Relaxed structures: Fm-3m Ir(100) on Fm-3m MgS(100)

9 cells of Ir(100) on 5 of MgS(100), with [01-1] along [01-3]; the film is strained by +0.7% and +0.7% in the plane and −0.5% along its normal. The learned potential PET-MAD placed the film on the substrate, for up to three pairs of terminations. DFT then relaxed up to 6 Å on each side of the interface, with the rest of the substrate held and the rest of the film rigid, and the same atoms of each slab alone.

The strained slab of Fm-3m Ir(100) alone (Ir63), relaxed in r2SCAN+rVV10:
63
Lattice="3.6629 7.3259 0 -7.3259 3.6629 0 0 0 25.6" pbc="T T F"
Ir -0.687 2.18 7.134
Ir -3.129 3.401 7.134
Ir -5.571 4.622 7.134
Ir 0.534 4.622 7.134
Ir -1.908 5.843 7.134
Ir -4.35 7.064 7.134
Ir 1.755 7.064 7.134
Ir -0.687 8.285 7.134
Ir -3.129 9.506 7.134
Ir -0.077 0.349 8.957
Ir -2.519 1.57 8.957
Ir -4.961 2.79 8.957
Ir 1.144 2.791 8.957
Ir -1.298 4.012 8.957
Ir -3.74 5.233 8.957
Ir 2.365 5.233 8.957
Ir -0.077 6.454 8.957
Ir -2.519 7.675 8.957
Ir -0.687 2.18 10.873
Ir -3.129 3.401 10.873
Ir -5.571 4.622 10.873
Ir 0.534 4.622 10.873
Ir -1.908 5.843 10.873
Ir -4.35 7.064 10.873
Ir 1.755 7.064 10.873
Ir -0.687 8.285 10.873
Ir -3.129 9.506 10.873
Ir -0.077 0.349 12.8
Ir -2.519 1.57 12.8
Ir -4.961 2.791 12.8
Ir 1.144 2.791 12.8
Ir -1.298 4.012 12.8
Ir -3.74 5.233 12.8
Ir 2.365 5.233 12.8
Ir -0.077 6.454 12.8
Ir -2.519 7.675 12.8
Ir -0.688 2.179 14.721
Ir -3.13 3.4 14.721
Ir -5.572 4.621 14.721
Ir 0.533 4.621 14.721
Ir -1.909 5.842 14.721
Ir -4.351 7.063 14.721
Ir 1.754 7.063 14.721
Ir -0.688 8.284 14.721
Ir -3.13 9.505 14.721
Ir -0.076 0.346 16.64
Ir -2.519 1.567 16.64
Ir -4.961 2.788 16.64
Ir 1.144 2.788 16.64
Ir -1.298 4.009 16.64
Ir -3.74 5.23 16.64
Ir 2.365 5.23 16.64
Ir -0.077 6.451 16.64
Ir -2.519 7.672 16.64
Ir -0.685 2.177 18.447
Ir -3.127 3.398 18.447
Ir -5.569 4.619 18.447
Ir 0.536 4.619 18.447
Ir -1.906 5.84 18.447
Ir -4.348 7.061 18.447
Ir 1.757 7.06 18.447
Ir -0.684 8.281 18.447
Ir -3.127 9.502 18.447
